Relaxed structures: amorphous Zr55Ta21Al17Lu7 oxide

A learned potential made each cell by melting and quenching, and DFT then relaxed it at 0 K.

A cell of the glass, with its volume free (Al6Lu3O67Ta7Zr18), relaxed in r2SCAN+rVV10:
101
Lattice="10.8682 0 0 0 10.8682 0 0 0 10.8682" pbc="T T T"
Zr 8.875 6.693 0.061
O 3.957 7.091 0.199
O 5.953 10.044 0.228
O 3.319 1.453 0.389
Zr 1.778 7.918 0.366
O 10.067 4.803 0.605
Ta 1.7 0.313 0.654
Zr 9.79 9.896 0.851
O 8.292 8.623 1.014
Al 6.62 3.346 1.102
O 5.896 1.596 1.289
O 7.243 5.02 1.33
O 2.371 3.745 1.403
O 4.927 3.87 1.631
O 0.895 9.356 1.619
O 10.758 0.657 1.656
Ta 3.747 2.386 1.919
O 6.014 7.964 1.859
Lu 3.435 5.661 1.986
O 8.982 6.473 2.143
O 2.603 7.634 2.197
O 7.934 2.72 2.31
O 2.535 0.303 2.417
Zr 9.144 4.48 2.386
Al 7.252 9.19 2.435
O 8.216 10.744 2.435
Zr 6.936 6.37 2.923
O 10.656 3.394 3.072
Zr 6.677 1.159 3.36
Lu 9.774 1.311 3.41
Zr 2.215 9.221 3.43
O 5.027 6.022 3.476
O 4.682 1.523 3.559
O 2.65 2.761 3.642
O 6.123 10.049 3.655
O 7.803 8.082 3.781
O 7.844 4.979 4.146
Al 1.076 3.228 4.227
O 2.533 6.054 4.199
O 0.711 8.43 4.396
O 4.071 8.532 4.478
Al 3.204 1.339 4.574
O 8.076 1.612 4.761
O 0.518 1.664 4.795
O 10.058 6.287 4.768
O 2.365 10.69 4.953
O 9.722 10.449 5.09
Ta 4.141 6.497 5.21
Zr 9.311 8.315 5.221
O 1.015 4.34 5.546
Ta 5.607 9.347 5.463
Al 8.748 5.394 5.598
Zr 1.033 6.527 5.615
O 6.085 0.54 5.859
O 4.602 4.843 5.902
Zr 0.647 0.122 6.172
O 3.574 1.862 6.196
O 5.67 7.511 6.155
O 7.493 9.32 6.263
O 8.289 6.889 6.392
Zr 8.165 0.444 6.474
O 9.222 4.179 6.749
O 2.887 6.95 6.663
O 10.725 8.079 6.691
O 4.406 9.968 6.806
Ta 4.85 1.175 7.359
O 0.583 1.752 7.398
Zr 0.308 3.791 7.424
Al 5.18 4.482 7.489
O 0.703 5.836 7.569
O 1.564 9.949 7.646
O 9.846 10.474 7.637
O 6.761 5.203 7.668
O 8.456 1.854 7.848
O 5.677 2.837 7.783
Zr 7.178 7.218 8.059
Zr 8.056 3.805 8.541
Zr 3.288 9.534 8.543
O 6.394 0.418 8.632
Zr 10.693 8.755 8.568
O 4.24 5.281 8.672
Zr 2.446 5.95 8.715
O 3.718 0.62 8.75
O 1.765 3.992 8.927
O 8.73 8.239 8.858
O 5.134 8.444 8.914
Lu 10.204 1.219 9.124
O 1.907 7.94 9.104
O 10.077 3.41 9.21
O 8.632 5.634 9.232
O 0.228 10.302 10.125
O 6.816 6.992 10.243
O 7.086 2.817 10.286
Ta 6.757 0.771 10.409
O 8.568 0.349 10.508
O 0.928 1.864 10.613
O 10.572 7.849 10.679
O 2.799 9.735 10.68
Zr 0.88 3.911 10.754
O 1.757 5.855 10.794
Ta 5.478 8.142 10.81

A cell of the glass, with its volume free (Al5Lu2O66Ta7Zr19), relaxed in r2SCAN+rVV10:
99
Lattice="10.5692 0 0 0 10.5692 0 0 0 10.5692" pbc="T T T"
Al 6.05 5.885 0.033
O 9.359 5.018 0.098
Zr 1.12 5.864 0.18
O 9.514 2.42 0.331
O 6.585 4.279 0.424
O 2.685 1.684 0.483
Ta 5.375 2.718 0.458
Al 8.245 3.598 0.732
O 7.338 6.828 0.814
O 6.97 9.56 0.787
Al 3.328 7.652 0.913
O 5.163 0.881 0.986
O 4.07 3.948 1.002
O 4.867 6.7 0.973
Zr 0.787 2.163 1.122
O 4.404 9.067 1.095
O 7.178 2.123 1.159
O 1.275 4.145 1.416
O 0.07 7.037 1.524
O 2.565 6.248 1.785
Zr 10.459 9.205 1.91
Lu 3.153 0.142 2.034
Zr 8.883 6.214 1.953
O 2.082 8.687 1.989
O 0.913 0.421 2.113
Zr 6.109 8.007 2.144
Ta 7.174 0.378 2.158
O 8.978 0.17 2.259
O 8.24 4.316 2.462
Zr 3.056 4.428 2.639
O 8.603 8.135 2.678
O 2.494 2.421 3.032
O 6.501 9.589 3.357
O 4.68 0.618 3.504
O 5.36 3.578 3.46
O 6.382 6.457 3.588
Zr 2.091 7.32 3.639
O 4.278 8.044 3.649
O 7.289 1.65 3.829
O 1.008 5.563 3.821
O 0.098 2.715 4.031
O 0.309 8.571 4.028
O 3.583 5.664 4.193
Zr 7.144 4.606 4.304
O 9.027 6.018 4.305
O 2.43 10.51 4.363
Ta 5.446 2.005 4.553
Ta 1.876 1.854 4.747
Al 4.955 6.617 4.819
Zr 8.847 8.104 4.758
Zr 9.095 1.596 4.996
Ta 10.495 4.603 5.031
Zr 4.31 9.609 5.074
O 8.735 10.2 5.09
O 8.745 3.732 5.252
O 3.691 2.036 5.504
O 2.372 7.994 5.547
O 1.659 3.623 5.671
O 0.49 0.901 5.762
O 5.763 0.345 5.885
O 6.352 3.075 5.892
O 7.241 8.327 5.936
O 6.12 5.621 5.96
Zr 1.054 9.447 5.954
O 4.805 7.793 6.236
O 9.961 8.311 6.507
O 0.025 5.366 6.718
O 8.346 1.561 6.836
O 3.273 9.999 6.767
Zr 7.649 10.162 6.983
O 4.355 3.817 7.431
O 2.881 6.111 7.493
Zr 6.484 7.173 7.501
Lu 4.447 1.304 7.552
Zr 2.367 4.163 7.557
O 8.075 5.605 7.636
Zr 6.32 4.056 7.736
O 10.352 3.166 7.834
Zr 3.146 7.958 7.902
O 1.228 8.95 8.03
O 2.529 2.134 8.107
O 9.366 10.387 8.186
O 6.358 0.223 8.445
O 7.951 8.351 8.389
Ta 9.596 4.862 8.513
Ta 9.948 8.547 8.688
Zr 9.442 1.761 8.838
O 5.085 8.201 8.784
O 5.83 5.714 8.877
O 8.117 3.462 8.976
O 10.258 6.699 9.083
O 5.489 2.563 9.195
O 1.175 4.624 9.194
O 3.652 10.54 9.277
Al 2.295 1.079 9.448
O 0.6 1.11 9.765
O 2.484 7.32 9.961
Zr 5.435 9.835 9.954
O 10.138 9.095 10.473

A cell of the glass, with its volume free (Al6Lu3O67Ta7Zr18), relaxed in r2SCAN+rVV10:
101
Lattice="10.7492 0 0 0 10.7492 0 0 0 10.7492" pbc="T T T"
O 1.969 0.69 0.18
Zr 6.271 1.431 0.301
O 2.613 3.812 0.343
O 4.997 10.303 0.292
O 10.631 6.916 0.801
O 4.197 1.875 0.891
Zr 0.132 10.691 0.898
Zr 1.254 5.438 0.951
O 7.179 5.733 0.996
O 10.666 3.735 1.351
O 7.398 0.276 1.474
O 6.655 2.991 1.469
Zr 3.371 10.718 1.524
Al 3.291 3.178 1.802
Al 5.41 7.602 1.77
Lu 8.764 6.878 1.978
O 1.602 9.749 2.115
O 9.722 9.195 2.172
O 4.239 8.812 2.318
O 4.953 6.024 2.415
O 10.607 1.253 2.459
O 6.986 8.072 2.469
O 2.156 6.816 2.624
O 2.281 1.986 2.71
Al 0.669 2.872 2.687
O 2.022 4.38 2.686
Zr 6.436 4.466 2.711
Zr 7.88 9.885 2.901
O 4.425 3.636 3.065
O 8.419 5.015 3.289
Zr 0.868 8.251 3.296
O 4.069 0.44 3.41
O 10.394 6.548 3.425
Zr 3.382 5.63 3.741
O 8.477 0.558 4.231
O 0.01 3.457 4.237
Zr 4.321 9.306 4.266
Zr 3.518 2.171 4.43
O 6.258 9.996 4.374
O 6.702 2.762 4.491
Lu 10.577 0.549 4.602
Ta 9.832 5.078 4.572
O 6.284 5.262 4.746
O 2.279 8.739 4.651
O 10.304 9.174 4.839
O 4.64 7.374 4.867
Zr 6.849 0.923 5.38
O 3.557 4.015 5.381
O 1.931 1.291 5.491
O 2.277 6.115 5.476
Al 7.033 3.902 5.769
O 4.701 1.267 5.862
O 7.742 7.696 5.929
O 8.699 4.455 5.995
O 10.25 6.434 5.982
Zr 6.057 6.66 6.157
O 3.843 9.589 6.407
O 9.915 1.181 6.52
Zr 2.624 7.803 6.623
Zr 9.53 8.299 6.559
O 0.906 4.162 6.836
O 7.523 10.666 6.931
Ta 2.732 4.72 6.992
Ta 3.338 0.553 7.082
O 6.23 4.723 7.13
O 7.166 2.437 7.234
O 4.234 6.292 7.187
O 0.934 8.662 7.219
Zr 0.662 2.198 7.383
O 2.904 2.504 7.536
Lu 9.972 5.244 7.857
O 1.584 0.326 7.983
O 2.032 6.343 8.064
O 9.57 10.004 8.106
O 9.606 2.892 8.211
Ta 8.477 0.91 8.277
O 6.474 7.695 8.438
O 9.681 7.289 8.45
Al 0.53 9.78 8.498
O 4.22 0.35 8.687
Ta 6.584 3.696 8.726
O 3.728 8.299 8.715
O 3.372 4.464 8.791
O 8.014 5.111 9.105
Ta 3.831 6.395 9.268
Zr 5.403 9.398 9.323
O 7.011 0.135 9.37
O 1.046 2.562 9.367
O 5.222 2.641 9.429
O 5.534 5.311 9.583
Zr 3.046 2.411 9.749
O 7.796 2.536 9.822
O 0.026 4.921 9.86
Ta 7.085 6.6 9.958
O 9.81 0.934 10.138
Al 10.069 7.749 10.097
O 0.369 9.161 10.125
Zr 9.985 3.088 10.262
O 2.743 6.44 10.73
O 5.427 7.627 10.715
O 8.377 7.825 10.674

A cell of the glass, with its volume free (Al6LuO66Ta7Zr19), relaxed in r2SCAN+rVV10:
99
Lattice="10.6976 0 0 0 10.6976 0 0 0 10.6976" pbc="T T T"
O 9.988 2.003 0.14
O 6.597 10.652 0.25
O 4.825 3.14 0.536
O 7.337 6.95 0.55
O 10.247 7.24 0.552
O 0.013 10.075 0.733
Al 5.88 6.052 0.779
O 1.91 3.13 0.9
O 4.564 7.244 0.969
Al 3.603 2.086 1.227
O 8.219 8.871 1.547
O 4.436 0.513 1.67
O 8.2 4.92 1.728
O 8.342 0.785 1.831
Ta 8.9 6.784 1.868
Ta 9.568 10.01 2.209
O 5.621 5.301 2.343
Zr 6.343 0.169 2.483
Al 2.037 3.854 2.55
O 1.879 0.604 2.744
O 3.513 2.946 2.83
O 10.361 5.679 2.83
Zr 4.139 6.78 2.89
O 6.425 2.472 2.956
O 2.423 5.554 2.969
O 10.199 8.276 3.043
O 5.364 8.954 2.961
O 2.586 8.171 3.063
Zr 3.405 10.069 3.112
Ta 7.189 4.199 3.196
O 7.754 6.906 3.426
O 0.787 3.154 3.583
Zr 0.995 7.034 3.699
O 10.077 0.187 3.881
O 7.576 10.097 3.935
O 4.792 0.549 4.129
Al 10.33 4.386 4.099
O 8.705 3.87 4.254
Zr 4.687 2.897 4.49
Zr 1.131 1.2 4.584
Zr 6.712 8.186 4.647
O 4.948 6.819 4.686
O 6.098 4.407 4.775
O 0.505 5.502 5.178
O 2.614 10.183 5.186
Al 8.889 10.389 5.167
O 3 1.908 5.323
O 1.487 7.684 5.643
O 8.5 8.791 5.782
O 5.275 9.227 5.845
O 3.787 4.242 5.932
O 5.553 1.833 5.962
Ta 4.347 0.284 6.142
O 8.605 1.028 6.211
O 0.657 2.495 6.198
O 7.012 6.781 6.198
O 0.254 10.661 6.184
Zr 5.358 5.639 6.461
Zr 1.58 9.301 6.943
Ta 0.709 6.34 6.966
Zr 2.496 3.016 7.06
O 9.65 5.789 7.309
Lu 7.061 1.937 7.413
Zr 8.457 7.652 7.515
O 10.514 8.136 7.533
Zr 10.17 1.386 7.564
Al 5.179 8.743 7.642
O 3.467 9.57 7.639
O 5.652 0.014 7.683
O 3.479 1.312 7.694
O 8.952 3.181 7.666
O 6.084 4.047 7.692
O 4.527 7.031 7.741
O 1.542 4.849 7.752
O 6.846 8.582 8.208
O 1.802 7.434 8.369
O 1.021 2.378 8.797
O 7.726 6.147 8.799
O 0.632 10.437 8.795
O 8.52 0.881 8.859
O 3.455 3.686 8.893
Ta 8.735 4.622 8.889
O 5.919 1.853 9.323
Zr 4.561 0.296 9.412
O 8.955 8.7 9.444
Ta 5.235 3.738 9.5
O 4.965 8.977 9.643
Zr 3.489 7.372 9.775
Zr 0.334 8.427 9.828
Zr 1.526 4.276 9.883
O 10.295 4.857 9.87
O 5.293 5.569 9.932
O 7.544 3.619 10.063
Zr 7.141 8.77 10.246
Zr 0.961 1.018 10.419
O 2.989 1.124 10.466
O 2.418 5.84 10.525
O 2.232 8.745 10.51
Zr 8.034 1.643 10.582

A cell of the glass, with its volume free (Al6Lu3O67Ta7Zr18), relaxed in r2SCAN+rVV10:
101
Lattice="10.8412 0 0 0 10.8412 0 0 0 10.8412" pbc="T T T"
O 1.484 2.801 0.145
Al 2.718 1.419 0.301
O 4.147 2.598 0.416
O 7.333 2.585 0.595
O 9.961 3.35 0.583
O 3.76 0.048 0.77
Ta 0.036 7.111 0.816
Ta 5.549 3.734 0.957
O 7.131 5.163 1.086
O 5.375 7.343 1.106
O 1.352 0.63 1.219
Al 8.411 3.921 1.164
Ta 3.531 6.677 1.209
O 7.47 8.964 1.241
O 1.636 6.129 1.526
O 3.134 8.552 1.52
Zr 8.005 0.082 1.581
Ta 0.348 2.281 1.697
O 4.317 4.95 1.683
O 9.235 7.074 1.739
Zr 5.112 9.445 1.652
O 0.524 8.625 2.046
O 9.472 1.42 2.198
Zr 7.215 7.026 2.223
O 6.199 0.32 2.393
Zr 1.992 9.973 2.566
O 5.959 3.021 2.752
O 1.047 3.508 2.905
O 8.669 4.026 2.867
O 9.105 10.011 3.207
O 3.371 6.621 3.282
O 5.864 8.373 3.331
O 0.632 0.993 3.501
O 3.206 1.95 3.474
O 3.924 10.139 3.498
O -0.001 6.308 3.617
Zr 1.675 5.423 3.718
Zr 10.051 8.102 3.711
Zr 5.039 1.407 3.793
O 6.313 5.5 3.796
O 8.189 7.318 4.06
Ta 7.409 3.697 4.204
Al 4.627 5.896 4.221
Ta 9.638 0.721 4.301
O 1.088 9.316 4.332
O 8.21 1.882 4.431
Zr 1.7 2.217 4.816
O 3.86 4.561 5.009
Zr 5.104 9.063 5.078
O 5.943 2.759 5.297
O 5.557 0.221 5.417
O 1.234 4.078 5.389
O 8.195 4.721 5.484
O 1.855 6.581 5.454
O 5.052 6.999 5.549
Zr 7.117 6.513 5.726
O 10.682 1.492 5.838
O 9.083 10.405 5.766
O 10.138 8.069 5.895
O 6.909 8.715 5.982
O 2.768 1.214 6.119
Zr 1.338 8.397 6.132
Al 8.581 8.804 6.548
O 3.339 9.029 6.462
Al 4.659 4.425 6.569
Zr 5.948 1.475 7.065
O 6.206 5.128 7.111
Zr 1.513 5.221 7.055
O 8.232 7.015 7.321
O 4.495 2.893 7.403
O 0.891 10.155 7.407
Zr 9.961 0.423 7.508
O 7.953 1.31 7.62
Zr 2.846 10.787 7.598
O 3.55 5.369 7.687
O 10.5 5.103 7.838
O 1.458 7.212 7.901
O 4.92 0.004 8.03
O 8.985 9.448 8.163
O 1.656 3.662 8.444
Zr 3.697 7.433 8.521
Lu 10.07 7.097 8.628
O 5.695 7.403 8.845
O 10.025 1.873 8.963
Zr 6.91 5.689 8.99
O 6.133 2.002 9.159
Lu 3.64 3.463 9.221
O 3.274 9.27 9.19
O 3.042 1.119 9.382
O 8.346 3.95 9.365
Ta 7.937 2.039 9.517
Zr 10.749 3.808 9.457
Lu 7.434 8.928 9.748
Al 4.328 10.598 9.837
O 8.192 6.939 9.888
O 5.476 4.548 9.973
O 3.219 6.463 10.193
O 10.75 8.314 10.296
O 8.261 0.278 10.417
O 10.688 5.681 10.364
O 5.72 9.865 10.534

A cell of the glass, with its volume free (Al5Lu2O66Ta7Zr19), relaxed in r2SCAN+rVV10:
99
Lattice="10.8842 0 0 0 10.8842 0 0 0 10.8842" pbc="T T T"
O 9.122 8.761 0.08
Lu 7.843 2.019 0.179
Zr 2.134 4.405 0.297
O 9.677 3.054 0.442
Zr 5.497 4.228 0.528
Zr 10.589 7.229 0.53
Al 9.324 4.791 0.578
O 6.093 6.329 0.663
O 9.579 0.582 0.83
O 7.568 4.319 0.795
O 0.833 8.957 0.886
Zr 3.006 1.142 1.053
O 1.388 2.585 1.073
O 3.91 3.092 1.25
O 0.193 5.086 1.244
O 3.746 7.812 1.174
O 8.946 6.383 1.513
O 6.793 9.599 1.718
Ta 10.617 1.92 1.774
Al 7.29 5.915 2.006
O 7.201 1.982 2.229
O 2.508 5.079 2.297
Zr 2.383 8.517 2.274
O 3.018 10.498 2.47
O 0.716 0.537 2.643
O 5.621 4.495 2.635
O 0.64 7.252 2.658
Al 0.869 5.515 2.848
O 6.839 7.16 3.247
O 9.278 9.485 3.221
O 2.839 2.139 3.314
O 9.938 2.711 3.295
Zr 3.813 3.891 3.422
Ta 7.46 9.001 3.422
O 7.891 4.855 3.461
Ta 6.915 3.121 3.651
O 3.188 8.059 4.043
Ta 2.109 0.597 4.074
O 5.26 2.564 4.34
O 0.634 4.664 4.356
O 6.547 10.099 4.547
Zr 10.293 8.627 4.785
O 1.109 9.896 4.947
O 8.437 7.914 5.011
O 3.394 4.969 5.105
Zr 7.583 6.086 5.119
O 0.956 1.617 5.223
O 8.006 2.741 5.182
Zr 10.073 3.131 5.316
O 3.419 10.796 5.315
O 0.859 7.349 5.414
O 6.395 4.525 5.799
Zr 2.79 8.656 5.826
O 9.291 5.119 5.874
O 5.743 6.929 5.921
Zr 1.442 5.494 6.081
Lu 5.436 0.029 6.223
O 9.759 9.785 6.37
O 9.742 1.511 6.635
Zr 0.459 0.18 6.75
Zr 4.655 5.202 6.794
Al 7.018 3.158 6.871
O 0.471 3.727 6.889
O 4.578 9.02 6.971
O 6.959 1.384 7.068
O 2.782 6.943 7.061
O 7.101 9.575 7.3
O 2.818 4.438 7.535
O 7.812 6.796 7.511
Ta 6.154 7.909 7.542
Zr 8.462 0.171 7.647
O 1.706 9.419 7.606
O 5.338 3.437 7.672
O 0.398 6.214 7.791
O 1.82 1.2 7.924
O 8.219 3.779 8.04
Zr 9.244 5.451 8.026
O 4.502 0.754 8.118
Ta 1.733 3.092 8.292
O 5.108 6.43 8.393
O 10.293 0.064 8.672
Ta 1.57 7.505 8.701
Al 4.82 2.298 8.917
Zr 3.091 10.55 9.067
O 0.085 8.365 9.415
O 3.187 8.482 9.449
O 3.199 2.745 9.582
O 6.087 8.414 9.561
O 7.732 0.232 9.705
O 0.808 3.855 9.664
O 9.594 5.79 9.997
O 5.961 2.656 10.203
O 1.62 6.453 10.328
Zr 4.595 7.148 10.426
O 1.672 0.279 10.498
O 3.952 5.202 10.508
Zr 10.699 10.214 10.504
O 4.217 0.218 10.706
Zr 7.325 9.46 10.738
